Relaxed structures: F-43m ZnS(110) on P3221 SiO2(10-10)

4 cells of ZnS(110) on 3 of SiO2(10-10), with [001] along [0001]; the film is strained by +0.2% and −3.7% in the plane and +1.0% along its normal. The learned potential PET-MAD placed the film on the substrate, for up to three pairs of terminations. DFT then relaxed up to 6 Å on each side of the interface, with the rest of the substrate held and the rest of the film rigid, and the same atoms of each slab alone.

The strained slab of F-43m ZnS(110) alone (40 S and 40 Zn atoms), relaxed in r2SCAN+rVV10:
80
Lattice="0 5.3827 0 -14.622 0 0 0 0 30.72" pbc="T T F"
S -11.161 5.173 6.586
S -7.506 5.173 6.586
S -3.85 5.173 6.585
S -0.194 5.173 6.585
Zn -12.989 4.061 7.186
Zn -9.334 4.06 7.186
Zn -5.678 4.061 7.186
Zn -2.023 4.061 7.186
Zn -11.157 0.974 8.557
Zn -7.502 0.974 8.557
Zn -3.847 0.975 8.557
Zn -0.191 0.975 8.557
S -12.985 2.376 8.685
S -9.33 2.376 8.685
S -5.674 2.377 8.685
S -2.019 2.377 8.685
S -11.157 5.093 10.544
S -7.502 5.093 10.544
S -3.846 5.093 10.544
S -0.19 5.093 10.544
Zn -12.985 3.692 10.599
Zn -9.33 3.692 10.599
Zn -5.674 3.692 10.599
Zn -2.018 3.692 10.599
Zn -11.157 0.984 12.484
Zn -7.502 0.984 12.484
Zn -3.846 0.984 12.484
Zn -0.191 0.984 12.484
S -12.985 2.377 12.484
S -9.329 2.377 12.484
S -5.674 2.377 12.484
S -2.018 2.377 12.484
Zn -12.985 3.675 14.402
Zn -9.33 3.675 14.402
Zn -5.674 3.675 14.402
Zn -2.019 3.675 14.402
S -11.157 5.068 14.402
S -7.502 5.068 14.402
S -3.846 5.068 14.402
S -0.191 5.068 14.402
Zn -11.157 0.984 16.32
Zn -7.502 0.984 16.32
Zn -3.846 0.984 16.32
Zn -0.191 0.984 16.32
S -12.985 2.377 16.32
S -9.329 2.377 16.32
S -5.674 2.377 16.32
S -2.018 2.377 16.32
Zn -12.985 3.675 18.238
Zn -9.33 3.675 18.238
Zn -5.674 3.675 18.238
Zn -2.019 3.675 18.238
S -11.157 5.068 18.238
S -7.502 5.068 18.238
S -3.846 5.068 18.238
S -0.191 5.068 18.238
Zn -11.157 0.998 20.122
Zn -7.502 0.998 20.122
Zn -3.846 0.998 20.122
Zn -0.191 0.998 20.122
S -12.984 2.4 20.18
S -9.329 2.4 20.18
S -5.673 2.4 20.18
S -2.018 2.4 20.18
S -11.157 5.065 22.037
S -7.502 5.065 22.037
S -3.846 5.065 22.037
S -0.191 5.065 22.037
Zn -12.985 3.663 22.164
Zn -9.329 3.663 22.164
Zn -5.674 3.663 22.164
Zn -2.018 3.663 22.164
Zn -11.162 1.366 23.535
Zn -7.506 1.366 23.535
Zn -3.851 1.366 23.535
Zn -0.195 1.366 23.535
S -12.989 2.48 24.135
S -9.333 2.48 24.135
S -5.678 2.48 24.135
S -2.022 2.48 24.135

The interface (90 O, 40 S, 45 Si and 40 Zn atoms), relaxed in r2SCAN+rVV10:
215
Lattice="0 5.3827 0 -14.622 0 0 0 0 53.76" pbc="T T F"
O -10.149 4.505 6.927
O -5.275 4.505 6.927
O -0.401 4.505 6.927
Si -9.779 3.753 8.178
Si -4.905 3.753 8.178
Si -0.031 3.753 8.178
O -10.487 2.419 8.72
O -5.613 2.419 8.72
O -0.739 2.419 8.72
O -13.547 4.196 9.274
O -8.673 4.196 9.274
O -3.799 4.196 9.274
O -12.494 1.178 9.864
O -7.62 1.178 9.864
O -2.746 1.178 9.864
Si -11.027 1.794 10.109
Si -6.153 1.794 10.109
Si -1.279 1.794 10.109
Si -13.462 5.38 10.385
Si -8.588 5.38 10.385
Si -3.714 5.38 10.385
O -10.067 0.599 10.616
O -5.193 0.599 10.616
O -0.319 0.599 10.616
O -11.06 2.972 11.212
O -6.186 2.972 11.212
O -1.312 2.972 11.212
O -12.926 4.76 11.769
O -8.052 4.76 11.769
O -3.178 4.76 11.769
Si -12.003 3.579 12.372
Si -7.129 3.579 12.372
Si -2.255 3.579 12.372
O -12.946 2.396 12.936
O -8.072 2.396 12.936
O -3.198 2.396 12.936
O -11.078 4.193 13.537
O -6.204 4.193 13.537
O -1.33 4.193 13.537
O -10.093 1.19 14.105
O -5.219 1.19 14.105
O -0.345 1.19 14.105
Si -13.49 1.794 14.331
Si -8.616 1.794 14.331
Si -3.742 1.794 14.331
Si -11.053 0 14.631
Si -6.179 0 14.631
Si -1.305 0 14.631
O -12.53 0.604 14.857
O -7.656 0.604 14.857
O -2.782 0.604 14.857
O -13.515 2.984 15.425
O -8.641 2.984 15.425
O -3.767 2.984 15.425
O -10.51 4.779 16.023
O -5.636 4.779 16.023
O -0.762 4.779 16.023
Si -14.449 3.588 16.592
Si -9.575 3.588 16.592
Si -4.701 3.588 16.592
O -10.51 2.398 17.16
O -5.636 2.398 17.16
O -0.762 2.398 17.16
O -13.515 4.193 17.758
O -8.641 4.193 17.758
O -3.767 4.193 17.758
O -12.53 1.19 18.326
O -7.656 1.19 18.326
O -2.782 1.19 18.326
Si -11.053 1.794 18.552
Si -6.179 1.794 18.552
Si -1.305 1.794 18.552
Si -13.49 0 18.852
Si -8.616 0 18.852
Si -3.742 0 18.852
O -10.093 0.604 19.078
O -5.219 0.604 19.078
O -0.345 0.604 19.078
O -11.078 2.984 19.646
O -6.204 2.984 19.646
O -1.33 2.984 19.646
O -12.947 4.779 20.244
O -8.073 4.779 20.244
O -3.199 4.779 20.244
Si -12.012 3.588 20.813
Si -7.138 3.588 20.813
Si -2.264 3.588 20.813
O -12.947 2.398 21.381
O -8.073 2.398 21.381
O -3.199 2.398 21.381
O -11.078 4.193 21.979
O -6.204 4.193 21.979
O -1.33 4.193 21.979
O -10.093 1.19 22.547
O -5.219 1.19 22.547
O -0.345 1.19 22.547
Si -13.49 1.794 22.773
Si -8.616 1.794 22.773
Si -3.742 1.794 22.773
Si -6.173 0.005 23.066
Si -1.301 0.009 23.059
Si -11.044 5.379 23.079
O -12.523 0.6 23.287
O -7.652 0.6 23.282
O -2.785 0.595 23.295
O -3.737 2.997 23.846
O -13.527 2.924 23.94
O -8.762 2.888 23.962
O -5.584 4.799 24.44
O -0.654 4.841 24.413
O -10.501 4.777 24.475
Si -4.733 3.54 24.984
Si -14.536 3.558 25.035
Si -9.709 3.515 25.12
O -5.767 2.361 25.347
O -1.084 2.505 25.386
O -10.809 2.499 25.752
O -3.819 4.032 26.248
O -8.697 4.06 26.295
O -13.671 4.031 26.358
O -7.865 1.248 26.459
O -3.166 1.217 26.52
Si -6.343 1.759 26.734
Si -1.65 1.796 26.726
O -0.776 0.443 26.866
O -12.763 1.069 27.047
Si -4.031 0.002 27.102
Si -8.684 0.054 27.138
O -5.584 0.351 27.063
Si -11.258 1.737 27.135
O -10.204 0.511 27.255
Si -13.936 5.36 27.264
O -6.181 2.738 27.927
O -1.501 2.66 28.008
O -11.185 2.745 28.388
S -7.861 4.998 29.171
S -3.768 4.991 29.252
Zn -5.812 3.774 29.378
S -14.415 4.873 29.375
Zn -1.829 3.721 29.451
Zn -9.771 3.643 29.588
Zn -12.524 3.508 29.678
S -11.225 5.318 29.814
Zn -7.594 0.988 31.169
Zn -3.853 1.065 31.248
Zn -0.104 0.95 31.252
S -1.963 2.349 31.312
S -5.728 2.387 31.251
S -9.337 2.396 31.448
S -12.976 2.338 31.55
Zn -11.136 0.995 31.719
Zn -5.68 3.649 33.236
S -7.456 5.127 33.183
S -3.854 5.082 33.174
S -0.243 5.095 33.237
Zn -2.032 3.646 33.253
Zn -13.051 3.728 33.345
Zn -9.237 3.703 33.319
S -11.137 4.964 33.462
Zn -11.156 0.983 35.197
Zn -7.501 0.983 35.197
Zn -3.845 0.983 35.197
Zn -0.19 0.983 35.197
S -12.983 2.376 35.197
S -9.328 2.376 35.197
S -5.673 2.376 35.197
S -2.017 2.376 35.197
Zn -12.984 3.675 37.115
Zn -9.328 3.675 37.115
Zn -5.673 3.675 37.115
Zn -2.017 3.675 37.115
S -11.156 5.068 37.115
S -7.5 5.068 37.115
S -3.845 5.068 37.115
S -0.189 5.068 37.115
Zn -11.156 0.983 39.033
Zn -7.501 0.983 39.033
Zn -3.845 0.983 39.033
Zn -0.19 0.983 39.033
S -12.983 2.376 39.033
S -9.328 2.376 39.033
S -5.673 2.376 39.033
S -2.017 2.376 39.033
Zn -12.984 3.675 40.95
Zn -9.328 3.675 40.95
Zn -5.673 3.675 40.95
Zn -2.017 3.675 40.95
S -11.156 5.068 40.951
S -7.5 5.068 40.951
S -3.845 5.068 40.951
S -0.189 5.068 40.951
Zn -11.156 0.997 42.834
Zn -7.5 0.997 42.834
Zn -3.845 0.997 42.834
Zn -0.189 0.997 42.834
S -12.983 2.399 42.892
S -9.327 2.399 42.892
S -5.672 2.399 42.892
S -2.016 2.399 42.892
S -11.156 5.065 44.75
S -7.501 5.065 44.75
S -3.845 5.065 44.75
S -0.19 5.065 44.75
Zn -12.983 3.663 44.877
Zn -9.328 3.663 44.877
Zn -5.673 3.663 44.877
Zn -2.017 3.663 44.877
Zn -11.16 1.366 46.247
Zn -7.505 1.366 46.247
Zn -3.849 1.366 46.247
Zn -0.194 1.366 46.247
S -12.987 2.479 46.847
S -9.332 2.479 46.847
S -5.676 2.479 46.847
S -2.021 2.479 46.847
